Relaxed structures: amorphous SiO2/HfO2 with an oxide layer of 50% Ge and 50% Po

Each slab has the added oxide between SiO2 below and HfO2 above. Learned potentials melted, quenched and relaxed it. DFT then relaxed only its middle, for up to 12 steps.

A slab (Ge4Hf24O112Po4Si24), relaxed in r2SCAN:
168
Lattice="10.5 0 0 0 10.5 0 0 0 29" pbc="T T F"
O 0.84 8.941 5.051
O 9.098 7.178 5.293
O 3.725 9.862 5.314
O 5.346 7.885 5.37
O 6.382 10.398 5.505
O 1.665 0.791 5.618
O 8.989 4.465 5.556
O 8.192 1.866 5.711
O 4.191 5.452 5.747
O 2.261 3.598 5.782
O 6.791 5.821 5.771
Si 9.937 8.491 5.83
Si 2.143 9.735 5.755
Si 5.168 9.394 5.938
O 8.937 9.77 5.92
Si 8.383 5.905 6.04
Si 7.77 0.373 6.219
Si 5.375 6.476 6.169
Si 1.586 2.216 6.38
Si 9.028 3.075 6.407
O 0.037 2.566 6.586
Si 2.922 4.879 6.574
O 1.899 6.135 6.813
O 2.336 8.826 7.116
O 10.449 7.977 7.285
Si 1.474 7.513 7.593
O 5.347 9.317 7.566
O 8.534 5.994 7.665
O 7.542 0.557 7.814
O 2.355 1.893 7.766
O 5.153 6.781 7.766
O 8.458 3.424 7.905
O 3.437 4.273 8.005
Si 5.214 8.133 8.681
Si 2.932 2.97 8.82
Si 8.52 4.809 8.776
O 1.772 7.246 9.165
Si 7.796 0.618 9.393
O 3.877 8.559 9.512
O 9.934 4.945 9.57
O 9.301 0.107 9.716
O 4.078 2.268 9.742
O 1.765 3.452 9.808
O 6.386 7.86 9.768
O 7.341 4.986 9.905
O 7.503 2.098 10.024
Si 2.377 8.419 10.136
O 1.183 9.505 10.052
O 6.632 10.308 10.219
Si 0.04 10.412 10.773
O 0.835 1.29 10.998
Si 6.545 8.888 11.028
Si 10.338 5.114 11.133
Si 1.381 2.752 11.217
Si 4.064 1.812 11.305
O 3.688 0.267 11.486
Si 7.554 5.092 11.51
O 1.085 6.081 11.465
Si 7.161 2.084 11.609
O 0.172 3.65 11.757
O 8.995 5.696 11.844
O 2.715 8.383 11.784
O 7.883 8.742 11.888
O 5.538 2.073 11.95
O 2.837 2.67 12.031
O 5.257 8.729 11.978
O 7.498 3.584 12.17
O 10.016 9.899 12.201
O 8.198 1.086 12.303
Si 3.88 9.442 12.402
O 6.412 5.789 12.468
Si 8.425 10.004 12.856
Po 1.685 6.484 13.395
O 6.809 10.193 13.598
O 10.398 7.272 13.769
Po 6.082 4.505 14.039
O 0.972 4.691 13.955
O 3.796 9.779 13.97
O 9.006 9.612 14.444
O 7.811 4.304 14.88
Ge 10.357 8.583 14.943
O 1.531 9.08 15.011
O 10.366 2.369 15.07
O 2.907 5.783 15.305
O 5.708 5.985 15.356
Po 1.411 3.497 15.57
Po 6.845 10.11 15.588
O 7.7 1.388 15.718
Hf 3.07 9.942 15.903
Ge 4.192 6.554 16.101
Hf 8.731 2.977 16.166
O 5.071 0.644 16.408
O 4.413 8.266 16.379
O 2.04 1.074 16.46
O 10.036 7.937 16.482
O 10.451 4.414 16.708
O 7.352 3.448 17.694
O 9.555 2.088 17.836
O 4.464 6.076 17.803
O 7.249 9.248 17.848
O 2.075 9.432 17.867
Hf 0.728 0.967 18.053
O 4.637 2.783 18.06
O 1.744 6.132 18.061
O 1.571 3.108 18.161
O 6.952 6.257 18.198
Ge 5.228 1.054 18.3
Hf 0.339 7.997 18.309
O 10.002 9.907 18.26
Hf 5.802 4.513 18.434
O 9.88 6.195 18.389
Hf 5.76 7.996 18.413
Ge 0.485 4.728 18.494
O 4.759 9.811 18.473
O 6.738 1.116 19.29
Hf 8.329 2.626 19.484
Hf 8.342 9.771 19.518
Hf 3.022 2.874 19.604
O 9.532 4.249 19.602
Hf 2.985 6.244 19.614
Hf 8.349 6.211 19.639
Hf 3.078 9.669 19.641
O 4.038 1.114 19.765
O 4.171 4.553 19.816
O 4.17 7.868 19.751
O 9.36 8.036 19.803
O 1.592 0.944 19.879
O 1.638 8.006 20.049
O 6.916 4.427 20.079
O 1.582 4.608 20.091
O 6.844 8.033 20.1
O 9.159 0.988 20.152
O 2.703 2.747 21.711
O 7.951 2.758 21.703
O 7.954 6.244 21.703
O 2.704 6.253 21.71
O 2.701 9.749 21.71
O 7.949 9.746 21.702
O 0.177 2.751 21.897
O 5.425 2.751 21.897
O 5.428 6.25 21.895
O 0.18 6.252 21.902
O 0.175 9.751 21.897
O 5.423 9.751 21.898
Hf 1.294 1.001 22.193
Hf 6.54 1.001 22.186
Hf 1.297 4.501 22.193
Hf 6.548 4.501 22.188
Hf 1.296 8.002 22.195
Hf 6.543 8.001 22.185
Hf 3.962 2.749 23.293
Hf 9.209 2.75 23.287
Hf 3.965 6.249 23.291
Hf 9.209 6.248 23.289
Hf 3.959 9.749 23.294
Hf 9.207 9.749 23.286
O 2.668 0.999 23.665
O 5.111 1 23.718
O 7.918 1.002 23.651
O 10.358 1 23.715
O 2.673 4.502 23.663
O 5.115 4.5 23.716
O 7.92 4.503 23.664
O 10.362 4.499 23.717
O 2.671 8.002 23.666
O 5.113 7.999 23.714
O 7.919 7.998 23.655
O 10.359 8.002 23.718

A slab (Ge4Hf24O112Po4Si24), relaxed in r2SCAN:
168
Lattice="10.5 0 0 0 10.5 0 0 0 29" pbc="T T F"
O 9.739 0.756 5.007
O 1.187 9.284 5.137
O 9.006 8.667 5.335
O 8.738 3.546 5.434
O 8.251 6.157 5.418
Si 10.173 9.781 5.593
O 3.973 8.956 5.736
O 2.245 6.961 5.794
O 6.047 0.08 5.852
Si 9.345 2.083 5.918
O 5.645 2.652 5.943
O 3.972 4.904 5.943
O 6.487 8.022 6.005
Si 2.411 8.58 6.008
Si 8.047 7.609 6.132
Si 8.325 4.835 6.355
Si 5.438 9.182 6.411
O 3.032 2.526 6.461
O 0.265 2.458 6.584
Si 4.377 3.445 6.575
Si 6.451 1.424 6.655
Si 2.793 5.747 6.722
O 8.058 1.578 6.778
Si 1.647 2.975 7.216
O 1.712 4.614 7.194
O 6.914 4.845 7.202
O 10.213 9.863 7.214
O 9.506 5.06 7.468
O 2.159 9.079 7.544
O 8.411 7.379 7.741
O 3.34 6.514 8.034
O 4.755 3.789 8.135
O 0.404 7.352 8.137
O 5.422 9.258 8.054
O 5.941 1.275 8.188
Si 0.667 8.96 8.158
Si 9.608 6.411 8.366
O 1.731 2.239 8.645
Si 6.05 4.673 8.583
O 7.032 3.56 9.302
O 5.53 5.953 9.346
Si 6.446 2.048 9.547
Si 3.987 6.492 9.503
Si 5.444 8.932 9.63
O 0.498 9.385 9.709
O 9.245 6.2 9.921
O 4.172 8.001 9.982
O 7.551 1.054 10.194
Si 1.398 2.45 10.224
O 6.827 8.224 10.191
O 5.11 10.242 10.52
O 0.287 1.346 10.573
O 5.285 2.441 10.586
O 0.768 3.854 10.743
O 3.186 5.707 10.652
O 2.746 2.16 11.027
Si 0.282 10.315 11.022
Po 8.005 6.948 11.31
O 7.022 5.285 11.539
O 9.266 10.118 11.638
Si 7.974 0.646 11.713
Si 4.152 2.468 11.714
O 2.182 7.65 12.072
O 1.472 10.065 12.098
Si 2.819 6.164 12.188
Si 5.147 10.364 12.15
Si 0.476 4.251 12.318
O 8.247 2.062 12.444
O 4.087 3.864 12.495
O 9.522 4.968 12.454
O 6.755 10.316 12.46
O 4.526 1.246 12.697
O 1.603 5.304 12.789
Si 2.502 9.031 12.845
O 4.115 9.28 12.767
Hf 7.865 3.913 13.021
O 0.609 2.964 13.284
O 4.025 6.247 13.273
Ge 4.847 4.741 13.846
O 6.055 3.215 13.962
O 6.476 5.637 14.03
O 2.108 8.901 14.416
O 9.93 9.782 14.712
O 8.693 3.588 14.753
Po 10.456 2.005 15.019
Po 0.357 7.981 15.025
O 7.374 8.422 14.996
O 7.44 0.947 15.32
O 3.871 4.475 15.333
Ge 6.959 6.784 15.312
O 1.914 1.763 15.53
Ge 6.391 2.321 15.475
O 8.476 6.087 15.825
O 4.832 1.782 16.077
Hf 8.346 9.862 16.098
O 5.604 6.718 16.438
Hf 3.16 2.814 16.546
O 10.455 3.324 16.532
O 1.664 7.136 16.536
O 6.941 3.432 16.666
Hf 8.73 4.348 16.744
Hf 3.265 5.927 16.777
O 9.896 8.382 16.833
O 9.71 0.605 17.174
O 2.251 4.402 17.433
O 7.262 9.741 17.838
O 4.682 4.702 17.974
O 10.419 5.504 18.179
O 7.592 5.279 18.331
Hf 5.887 6.311 18.437
O 3.881 7.008 18.363
Hf 0.225 7.443 18.432
Po 5.361 0.893 18.51
O 3.596 2.216 18.517
O 8.602 2.72 18.631
O 3.824 10.045 18.704
Ge 9.697 1.31 18.755
O 0.628 2.19 19.26
O 9.092 7.85 19.435
Hf 0.557 4.15 19.542
O 1.798 8.1 19.517
Hf 4.126 3.842 19.666
O 5.923 7.899 19.657
Hf 3.728 8.43 19.734
Hf 7.63 9.118 19.707
O 5.834 2.623 19.752
Hf 7.515 3.907 19.791
O 9.075 0.212 20.018
O 2.343 4.834 20.179
O 5.741 5.15 20.231
O 5.987 10.485 20.237
O 9.293 4.76 20.344
O 0.516 3.93 21.855
O 4.041 3.931 21.858
O 7.529 3.928 21.861
O 0.531 9.181 21.853
O 4.05 9.182 21.851
O 7.54 9.179 21.856
O 0.531 1.208 22.046
O 4.036 1.21 22.044
O 7.534 1.21 22.053
O 0.533 6.456 22.053
O 4.038 6.457 22.054
O 7.534 6.459 22.059
Hf 2.285 0.099 22.331
Hf 5.787 0.095 22.334
Hf 9.282 0.094 22.337
Hf 2.283 5.35 22.338
Hf 5.786 5.344 22.347
Hf 9.28 5.344 22.344
Hf 0.528 2.681 23.438
Hf 4.033 2.68 23.439
Hf 7.53 2.681 23.446
Hf 0.537 7.933 23.439
Hf 4.041 7.935 23.439
Hf 7.539 7.935 23.445
O 2.275 3.98 23.805
O 5.78 3.978 23.823
O 9.274 3.978 23.822
O 2.292 9.233 23.802
O 5.791 9.232 23.814
O 9.287 9.23 23.816
O 2.281 1.54 23.856
O 5.778 1.535 23.862
O 9.283 1.535 23.864
O 2.287 6.793 23.862
O 5.786 6.79 23.87
O 9.29 6.788 23.868

A slab (Ge4Hf24O112Po4Si24), relaxed in r2SCAN:
168
Lattice="10.5 0 0 0 10.5 0 0 0 29" pbc="T T F"
O 0.157 7.94 5.118
O 8.508 2.124 5.151
O 2.84 7.321 5.201
O 8 7.351 5.162
O 0.565 1.267 5.305
O 2.162 9.77 5.315
O 5.884 2.443 5.39
O 5.411 6.386 5.366
O 3.276 1.653 5.521
O 7.429 4.682 5.519
O 9.048 9.944 5.516
Si 1.643 8.293 5.698
Si 9.534 1 5.784
Si 7.337 3.072 5.824
Si 6.974 6.236 5.837
Si 9.2 8.319 5.768
Si 1.981 0.748 5.93
Si 3.934 6.487 6.06
Si 4.66 1.943 6.34
O 3.195 5.057 6.285
O 4.979 0.571 7.156
O 1.437 8.235 7.295
O 9.583 1.3 7.387
O 7.467 2.858 7.432
O 4.41 3.12 7.429
O 7.012 6.582 7.439
O 9.196 7.953 7.37
O 4.149 7.168 7.502
O 1.915 0.639 7.576
Si 3.121 4.091 7.573
O 1.792 3.168 7.705
O 7.395 0.229 8.002
Si 8.22 1.629 8.19
Si 5.835 0.018 8.409
Si 8.152 7.243 8.399
Si 1.863 1.843 8.668
O 5.477 9 8.7
Si 4.243 8.024 8.863
Si 1.516 8.296 8.874
O 3.231 4.773 9.04
O 8.969 6.118 9.246
O 2.962 8.97 9.19
O 1.626 6.758 9.379
O 7.677 8.303 9.5
O 3.158 1.566 9.603
O 5.665 0.997 9.664
O 8.396 1.907 9.74
O 0.329 9.013 9.694
O 0.711 1.891 9.822
Si 2.887 5.977 10.039
O 4.237 6.923 10.072
Si 4.467 1.616 10.55
O 8.167 4.254 10.829
Si 8.841 5.704 10.811
O 4.609 3.138 10.997
Si 8.322 2.668 11.149
Si 7.664 8.327 11.116
Si 0.094 9.133 11.308
Si 0.607 1.642 11.438
O 7.831 6.757 11.548
O 10.258 5.6 11.556
O 2.408 5.718 11.571
O 6.302 9.021 11.598
O 9.001 9.105 11.618
O 0.669 0.057 11.789
O 4.501 0.613 11.861
O 9.688 2.275 11.911
O 6.998 2.395 12.027
O 0.892 7.922 12.051
O 1.771 2.347 12.327
Si 1.019 6.29 12.29
Po 5.857 4.1 12.389
Si 5.473 10 12.621
O 4.396 9.202 13.493
O 6.595 0.17 13.562
O 7.433 4.557 13.721
O 4.673 3.352 13.842
O 1.179 6.014 13.849
Po 2.874 1.954 14.015
O 5.152 6.512 14.237
Po 3.417 7.518 14.269
O 8.748 2.181 14.922
Hf 7.841 0.44 15.027
Ge 8.316 3.876 15.047
O 1.755 0.407 15.108
O 2.026 3.342 15.126
O 9.344 9.568 15.122
O 9.809 4.646 15.393
Hf 1.159 5.07 15.75
O 3.05 5.898 15.789
Po 5.054 5.018 15.87
O 3.381 8.599 15.985
O 7.997 7.171 16.201
Ge 9.346 8.233 16.212
O 6.56 1.558 16.28
O 7.143 4.159 16.347
O 6.867 9.605 16.34
Ge 2.587 10.095 16.388
O 0.343 7.288 16.519
O 3.923 0.767 16.742
Ge 5.644 0.222 17.039
O 5.416 6.496 17.137
O 5.023 3.635 17.681
Hf 6.749 7.759 17.652
O 1.209 4.289 17.763
O 9.213 8.907 17.941
O 1.705 9.65 17.872
Hf 7.04 2.92 18.025
O 5.201 9.218 18.037
O 8.898 3.944 18.104
O 1.784 1.77 18.277
O 8.558 1.37 18.355
Hf 0.715 7.806 18.498
O 5.679 1.276 18.637
Hf 3.656 2.504 18.584
Hf 10.38 2.603 18.55
O 2.314 6.78 18.851
O 7.493 6.675 19.128
O 10.353 6.286 19.489
Hf 8.913 10.226 19.54
Hf 1.663 5.121 19.607
Hf 1.808 0.14 19.741
Hf 8.591 5.197 19.682
Hf 5.059 10.151 19.809
O 10.481 1.064 19.91
O 3.586 1.115 20.005
O 7.138 3.699 19.964
O 3.214 3.824 19.974
O 7.062 9.465 20.025
O 0.024 3.771 20.15
O 0.178 9.078 20.073
O 3.37 9.145 20.181
O 1.749 5.029 21.793
O 5.247 5.035 21.791
O 8.748 5.029 21.788
O 1.75 10.277 21.792
O 5.248 10.284 21.788
O 8.745 10.28 21.789
O 1.747 2.5 21.985
O 5.247 2.507 21.983
O 8.748 2.503 21.985
O 1.747 7.75 21.986
O 5.247 7.757 21.989
O 8.748 7.752 21.98
Hf 3.497 3.62 22.274
Hf 6.998 3.621 22.271
Hf 10.499 3.617 22.274
Hf 3.496 8.869 22.276
Hf 6.998 8.871 22.272
Hf 10.498 8.866 22.271
Hf 1.747 1.03 23.376
Hf 5.247 1.034 23.373
Hf 8.746 1.031 23.374
Hf 1.747 6.28 23.378
Hf 5.247 6.284 23.377
Hf 8.747 6.283 23.372
O 3.498 4.988 23.749
O 6.998 4.989 23.745
O 10.497 4.987 23.745
O 3.498 10.238 23.749
O 6.997 10.239 23.747
O 10.496 10.236 23.743
O 3.497 2.18 23.8
O 6.996 2.181 23.798
O 10.497 2.178 23.803
O 3.495 7.429 23.804
O 7 7.431 23.799
O 10.494 7.429 23.8

A slab (Ge4Hf24O112Po4Si24), relaxed in r2SCAN:
168
Lattice="10.5 0 0 0 10.5 0 0 0 30" pbc="T T F"
O 2.934 7.616 5.425
O 2.021 5.082 5.579
O 2.283 10.496 5.793
O 10.009 3.853 5.944
O 4.697 5.555 5.983
Si 3.159 6.142 6.109
O 1.854 2.555 6.199
O 7.084 4.106 6.2
Si 2.674 8.983 6.307
Si 1.091 3.98 6.377
O 6.705 0.15 6.558
Si 2.622 1.268 6.777
O 4.266 1.364 6.765
Si 8.585 3.684 6.79
O 9.384 10.019 6.754
Si 6.032 5.204 6.873
O 4.204 9.258 6.885
O 8.49 2.088 7.134
O 6.965 6.523 7.127
O 1.292 8.655 7.139
Si 5.177 0.056 7.164
Si 8.154 0.487 7.285
O 9.471 7.399 7.357
Si 10.236 8.835 7.55
O 2.877 6.383 7.696
O 1.141 4.42 7.943
O 8.774 4.814 7.971
Si 8.352 6.4 7.989
O 2.164 1.002 8.337
O 5.543 4.683 8.347
O 5.476 10.496 8.727
Si 2.068 5.465 8.76
O 8.065 0.122 8.863
O 10.206 9.215 9.13
O 8.149 6.762 9.534
O 3.178 4.574 9.558
Si 6.716 10.326 9.736
Si 4.783 4.673 9.795
O 1.302 6.435 9.822
Si 2.202 0.896 9.919
O 3.712 1.265 10.305
O 6.796 8.857 10.398
O 1.681 9.952 10.44
O 1.204 2.043 10.535
O 5.099 6.07 10.589
O 5.241 3.366 10.693
Si 0.061 9.46 10.73
O 6.345 0.962 10.838
Si 7.943 7.749 10.807
Si 4.973 1.804 11.12
O 9.222 8.597 11.2
Si 1.387 6.552 11.452
O 10.185 0.291 11.69
O 2.929 6.47 11.937
Si 0.639 1.573 11.992
Si 4.545 6.744 11.989
O 7.611 6.706 12.011
O 0.886 8.089 12.002
Po 8.937 4.118 12.14
O 0.424 5.422 12.084
O 4.93 8.265 12.388
O 4.626 1.264 12.654
O 10.387 2.835 12.72
O 1.896 1.216 12.916
O 7.706 2.647 12.878
O 3.668 3.539 13.205
O 5.159 5.773 13.168
O 7.45 10.281 13.22
Hf 5.511 9.947 13.428
Si 0.435 8.104 13.67
Ge 3.189 1.92 13.845
O 9.349 7.887 13.901
O 8.839 5.001 13.954
Ge 7.745 1.329 14.069
Si 4.488 4.632 14.109
Po 7.761 6.752 14.212
O 1.308 6.897 14.253
O 0.852 9.441 14.44
Po 1.325 4.858 14.47
O 6.162 1.248 14.825
O 3.269 5.377 14.939
O 3.627 0.685 15.038
O 5.623 4.037 15.052
O 2.18 2.806 15.201
O 5.533 9.174 15.197
O 8.878 1.528 15.388
Ge 1.17 9.332 16.213
O 0.554 5.276 16.281
O 8.296 6.503 16.277
Hf 5.343 0.298 16.408
O 2.769 8.707 16.391
O 0.951 0.522 16.644
O 5.805 6.076 16.585
O 0.046 8.039 16.712
Hf 2.571 1.686 16.839
O 4.628 2.296 16.857
Hf 5.665 3.924 17.066
Po 3.656 6.873 17.072
Si 0.334 6.551 17.29
Si 7.073 6.796 17.33
Hf 8.779 1.604 17.384
O 6.996 0.613 17.52
O 3.717 4.722 17.534
O 7.546 3.354 17.614
O 6.86 8.338 17.661
O 3.778 0.206 17.761
O 1.764 6.633 18.164
O 2.153 2.789 18.511
O 9.921 6.042 18.515
O 9.322 0.006 18.607
O 9.858 2.915 18.56
O 7.158 5.977 18.764
O 4.464 6.97 18.88
O 1.517 9.682 18.886
Ge 3.369 3.979 19.093
Hf 8.605 4.507 19.121
Hf 7.529 9.708 19.066
O 5.01 3.52 19.437
Hf 3.303 10.06 19.559
O 5.262 9.273 19.786
Hf 0.623 2.842 20.24
Hf 0.967 6.666 20.197
O 10.311 8.133 20.241
O 2.291 4.633 20.327
Hf 5.825 7.192 20.35
Hf 0.216 10.103 20.328
O 7.327 0.57 20.452
O 1.848 1.127 20.483
O 10.044 4.666 20.645
O 2.683 7.966 20.598
O 7.491 8.402 20.582
O 4.277 1.026 20.704
O 7.506 3.979 20.704
O 9.867 1.436 20.886
Hf 5.674 3.36 21.527
O 4.757 5.328 21.503
Hf 5.724 10.332 21.568
O 7.137 6.414 21.865
O 5.132 7.982 22.098
O 1.605 9.791 22.096
O 1.24 3.146 22.221
O 1.459 6.406 22.236
O 9.616 9.766 22.22
Hf 2.816 1.154 22.358
O 6.427 1.749 22.42
Hf 8.422 1.011 22.51
O 3.864 2.973 22.511
Hf 2.759 4.767 22.535
Hf 8.455 4.834 22.476
O 9.501 6.624 22.474
Hf 3.047 8.191 22.545
O 9.11 2.93 22.715
O 4.043 10.115 22.783
Hf 8.118 8.134 22.881
O 7.115 9.927 22.879
O 6.546 4.347 23.255
Hf 5.672 6.211 23.334
O 3.677 6.357 23.596
Hf 0.423 9.864 23.809
Hf 0.247 2.979 23.915
Hf 0.362 6.517 23.935
O 1.635 1.196 24.021
O 9.631 1.014 24.203
O 1.628 4.621 24.244
O 1.716 8.242 24.175
O 9.652 4.805 24.256
O 6.948 7.337 24.286
O 9.689 8.274 24.36

A slab (Ge4Hf24O112Po4Si24), relaxed in r2SCAN:
168
Lattice="10.5 0 0 0 10.5 0 0 0 30" pbc="T T F"
O 0.076 7.246 5.432
O 2.615 6.814 5.608
O 3.907 4.44 6.013
O 7.717 6.801 5.962
O 5.443 2.107 6.099
O 1.752 9.341 6.074
O 6.523 4.466 6.15
Si 1.427 7.761 6.184
O 3.986 0.092 6.259
O 5.176 6.732 6.251
Si 3.738 6.014 6.441
Si 9.23 7.217 6.362
O 6.92 10.473 6.444
O 9.103 8.836 6.547
Si 5.208 3.607 6.576
Si 6.545 5.991 6.718
Si 5.449 0.635 6.778
Si 2.524 10.424 7.006
O 1.488 1.186 7.232
Si 8.323 10.082 7.215
O 9.348 0.839 7.417
O 10.342 3.313 7.446
O 9.539 5.99 7.406
O 1.266 7.563 7.801
Si 0.108 1.765 7.926
O 3.376 6.123 8.026
O 5.057 3.62 8.192
Si 10.142 4.735 8.226
O 5.37 0.556 8.398
O 6.45 5.825 8.368
O 2.964 9.984 8.525
O 7.96 9.428 8.642
O 1.083 5.178 8.837
Si 2.001 6.512 8.797
O 9.086 4.306 9.317
Si 5.653 4.68 9.256
Si 4.172 0.146 9.403
O 0.647 1.763 9.518
O 3.48 1.591 9.775
O 2.143 7.276 10.173
Si 8.2 9.292 10.248
O 4.349 4.9 10.277
Si 2.022 1.867 10.423
O 6.759 4.196 10.358
O 9.261 8.056 10.468
Si 8.345 4.253 10.712
O 4.316 9.788 10.73
O 8.757 0.227 10.802
O 2.177 3.375 11.001
O 6.874 8.848 11.087
O 8.674 2.874 11.465
Si 3.346 4.431 11.492
O 8.845 5.562 11.534
O 1.998 0.559 11.556
Si 9.361 7.096 11.799
Si 1.971 7.167 11.774
Si 8.8 1.343 11.996
Si 3.277 9.984 11.974
O 2.674 5.766 12.152
O 6.202 6.483 12.228
O 0.42 7.109 12.24
O 2.697 8.512 12.346
Si 6.758 8.007 12.506
O 4.166 3.763 12.72
O 10.166 1.284 12.832
O 7.535 1.051 12.946
O 8.361 7.759 12.903
O 4.027 0.289 13.133
Ge 1.193 0.883 13.54
Po 6.288 4.954 13.599
O 5.817 8.625 13.617
O 2.09 2.36 13.671
O 5.644 2.499 14.106
Ge 3.792 2.578 14.166
Si 6.866 1.443 14.362
O 8.197 4.929 14.445
O 1.455 10.021 14.451
O 5.424 6.036 15.03
Po 4.552 9.719 14.997
O 6.315 0.139 15.116
O 7.889 2.142 15.378
O 3.548 3.8 15.457
O 3.826 1.273 15.578
O 0.235 5.479 15.564
Si 9.123 5.344 15.715
O 8.78 6.899 16.11
Hf 4.107 5.501 16.514
O 2.687 6.907 16.488
Po 0.683 7.298 16.622
O 5.667 3.856 16.887
O 8.767 4.381 17.013
O 5.2 9.187 16.994
Hf 4.098 2.537 17.185
Hf 7.383 2.781 17.177
Po 7.105 7.627 17.215
O 8.333 9.232 17.446
O 5.813 1.489 17.781
O 2.978 4.369 17.861
O 5.224 6.049 18.127
O 8.587 1.776 18.426
O 0.247 6.312 18.386
O 0.843 8.803 18.367
O 3.067 1.579 18.545
O 7.964 6.392 18.694
Hf 5.769 10.152 18.705
Hf 9.302 10.239 18.927
O 0.541 0.825 18.967
O 0.585 3.805 18.989
Hf 9.284 4.781 19.124
O 7.25 3.866 19.193
O 6.421 8.27 19.193
Hf 2.181 10.123 19.303
Ge 2.165 4.538 19.417
Ge 5.798 4.948 19.382
O 4.659 3.665 19.649
O 7.454 0.036 19.719
O 4.172 10.232 19.747
Hf 0.619 7.487 20.224
O 9.328 8.613 20.206
Hf 7.714 1.985 20.415
O 2.044 5.963 20.421
Hf 3.944 1.937 20.454
Hf 0.502 2.238 20.456
Hf 7.697 7.405 20.474
O 9.276 3.379 20.635
O 2.34 3.322 20.688
O 1.955 8.779 20.684
O 6.161 5.913 20.802
O 9.359 6.074 20.791
O 9.415 0.857 20.914
O 5.82 1.41 20.904
O 2.176 0.88 20.953
O 0.575 7.263 22.542
O 4.058 7.263 22.543
O 7.568 7.257 22.54
O 0.571 2.016 22.561
O 4.062 2.015 22.561
O 7.568 2.011 22.559
O 7.569 4.729 22.745
O 0.573 9.988 22.744
O 4.068 9.988 22.744
O 7.57 9.984 22.737
O 0.57 4.734 22.754
O 4.07 4.734 22.754
Hf 2.32 0.607 23.041
Hf 5.82 0.601 23.036
Hf 9.321 0.601 23.037
Hf 5.82 5.845 23.028
Hf 9.32 5.844 23.028
Hf 2.319 5.851 23.032
Hf 0.57 3.264 24.148
Hf 4.069 3.264 24.148
Hf 7.57 3.262 24.144
Hf 0.572 8.511 24.128
Hf 4.068 8.512 24.129
Hf 7.57 8.51 24.123
O 2.319 1.968 24.524
O 5.82 1.966 24.514
O 9.319 1.964 24.516
O 2.318 7.218 24.507
O 5.818 7.217 24.494
O 9.321 7.214 24.496
O 2.32 4.413 24.567
O 5.823 4.41 24.566
O 9.316 4.409 24.566
O 2.32 9.661 24.56
O 5.822 9.657 24.555
O 9.318 9.654 24.554
